Relaxed crystal structures

Y2ScZrSb2 (P-4m2), relaxed in r2SCAN:
{"group": "P-4m2", "cell": {"a": 4.331, "c": 8.198}, "sites": [["Y", "2g", 0, 0.5, 0.3522], ["Sc", "1a", 0, 0, 0], ["Zr", "1b", 0.5, 0.5, 0], ["Sb", "2g", 0, 0.5, 0.7367]]}

Y2MgZrSb2 (P-4m2), relaxed in r2SCAN:
{"group": "P-4m2", "cell": {"a": 4.304, "c": 8.204}, "sites": [["Y", "2g", 0, 0.5, 0.3469], ["Mg", "1a", 0, 0, 0], ["Zr", "1b", 0.5, 0.5, 0], ["Sb", "2g", 0, 0.5, 0.7314]]}

Y2MgHfSb2 (P-4m2), relaxed in r2SCAN:
{"group": "P-4m2", "cell": {"a": 4.288, "c": 8.141}, "sites": [["Y", "2g", 0, 0.5, 0.3462], ["Mg", "1a", 0, 0, 0], ["Hf", "1b", 0.5, 0.5, 0], ["Sb", "2g", 0, 0.5, 0.7337]]}

Sc2HfZrSb2 (P-4m2), relaxed in r2SCAN:
{"group": "P-4m2", "cell": {"a": 4.202, "c": 7.827}, "sites": [["Sc", "2g", 0, 0.5, 0.3446], ["Hf", "1a", 0, 0, 0], ["Zr", "1b", 0.5, 0.5, 0], ["Sb", "2g", 0, 0.5, 0.7205]]}

La3YSb2 (P-4m2), relaxed in r2SCAN:
{"group": "P-4m2", "cell": {"a": 4.671, "c": 8.988}, "sites": [["La", "2g", 0, 0.5, 0.3549], ["Y", "1a", 0, 0, 0], ["La", "1b", 0.5, 0.5, 0], ["Sb", "2g", 0, 0.5, 0.7276]]}

Lu3ScSb2 (P-4m2), relaxed in PBEsol:
{"group": "P-4m2", "cell": {"a": 4.281, "c": 8.013}, "sites": [["Lu", "2g", 0, 0.5, 0.3458], ["Sc", "1a", 0, 0, 0], ["Lu", "1b", 0.5, 0.5, 0], ["Sb", "2g", 0, 0.5, 0.7221]]}

Zr2TiNbSb2 (P-4m2), relaxed in PBEsol:
{"group": "P-4m2", "cell": {"a": 3.938, "c": 7.794}, "sites": [["Zr", "2g", 0, 0.5, 0.3632], ["Ti", "1a", 0, 0, 0], ["Nb", "1b", 0.5, 0.5, 0], ["Sb", "2g", 0, 0.5, 0.7385]]}

Zr2TiNbSb2 (P-4m2), relaxed in r2SCAN:
{"group": "P-4m2", "cell": {"a": 3.978, "c": 7.868}, "sites": [["Zr", "2g", 0, 0.5, 0.3637], ["Ti", "1a", 0, 0, 0], ["Nb", "1b", 0.5, 0.5, 0], ["Sb", "2g", 0, 0.5, 0.7389]]}

Zr2TiVSb2 (P-4m2), relaxed in r2SCAN:
{"group": "P-4m2", "cell": {"a": 3.931, "c": 7.776}, "sites": [["Zr", "2g", 0, 0.5, 0.3646], ["Ti", "1a", 0, 0, 0], ["V", "1b", 0.5, 0.5, 0], ["Sb", "2g", 0, 0.5, 0.747]]}

Zr2NbVSb2 (P-4m2), relaxed in r2SCAN:
{"group": "P-4m2", "cell": {"a": 3.973, "c": 7.701}, "sites": [["Zr", "2g", 0, 0.5, 0.3575], ["Nb", "1a", 0, 0, 0], ["V", "1b", 0.5, 0.5, 0], ["Sb", "2g", 0, 0.5, 0.7395]]}

Zr3TiSb2 (P-4m2), relaxed in PBEsol:
{"group": "P-4m2", "cell": {"a": 3.972, "c": 7.964}, "sites": [["Zr", "2g", 0, 0.5, 0.367], ["Ti", "1a", 0, 0, 0], ["Zr", "1b", 0.5, 0.5, 0], ["Sb", "2g", 0, 0.5, 0.7354]]}

Ti2PdSb3 (P-4m2), relaxed in r2SCAN:
{"group": "P-4m2", "cell": {"a": 3.843, "c": 8.248}, "sites": [["Ti", "2g", 0, 0.5, 0.263], ["Pd", "1a", 0, 0, 0], ["Sb", "1b", 0.5, 0.5, 0], ["Sb", "2g", 0, 0.5, 0.623]]}

Nb2GaSb3 (P-4m2), relaxed in PBEsol:
{"group": "P-4m2", "cell": {"a": 3.796, "c": 8.297}, "sites": [["Nb", "2g", 0, 0.5, 0.2546], ["Ga", "1a", 0, 0, 0], ["Sb", "1b", 0.5, 0.5, 0], ["Sb", "2g", 0, 0.5, 0.6116]]}

Nb2InSb3 (P-4m2), relaxed in r2SCAN:
{"group": "P-4m2", "cell": {"a": 3.949, "c": 8.427}, "sites": [["Nb", "2g", 0, 0.5, 0.2618], ["In", "1a", 0, 0, 0], ["Sb", "1b", 0.5, 0.5, 0], ["Sb", "2g", 0, 0.5, 0.6108]]}

Nb2AlSb3 (P-4m2), relaxed in r2SCAN:
{"group": "P-4m2", "cell": {"a": 3.834, "c": 8.363}, "sites": [["Nb", "2g", 0, 0.5, 0.2551], ["Al", "1a", 0, 0, 0], ["Sb", "1b", 0.5, 0.5, 0], ["Sb", "2g", 0, 0.5, 0.6129]]}

Zr2TiMoSb2 (P-4m2), relaxed in r2SCAN:
{"group": "P-4m2", "cell": {"a": 3.964, "c": 7.701}, "sites": [["Zr", "2g", 0, 0.5, 0.3568], ["Ti", "1a", 0, 0, 0], ["Mo", "1b", 0.5, 0.5, 0], ["Sb", "2g", 0, 0.5, 0.7392]]}

Ti3NbSb2 (P-4m2), relaxed in PBEsol:
{"group": "P-4m2", "cell": {"a": 3.854, "c": 7.47}, "sites": [["Ti", "2g", 0, 0.5, 0.3559], ["Ti", "1a", 0, 0, 0], ["Nb", "1b", 0.5, 0.5, 0], ["Sb", "2g", 0, 0.5, 0.7212]]}

Nb2GaSb3 (P-4m2), relaxed in r2SCAN:
{"group": "P-4m2", "cell": {"a": 3.832, "c": 8.357}, "sites": [["Nb", "2g", 0, 0.5, 0.2547], ["Ga", "1a", 0, 0, 0], ["Sb", "1b", 0.5, 0.5, 0], ["Sb", "2g", 0, 0.5, 0.6115]]}
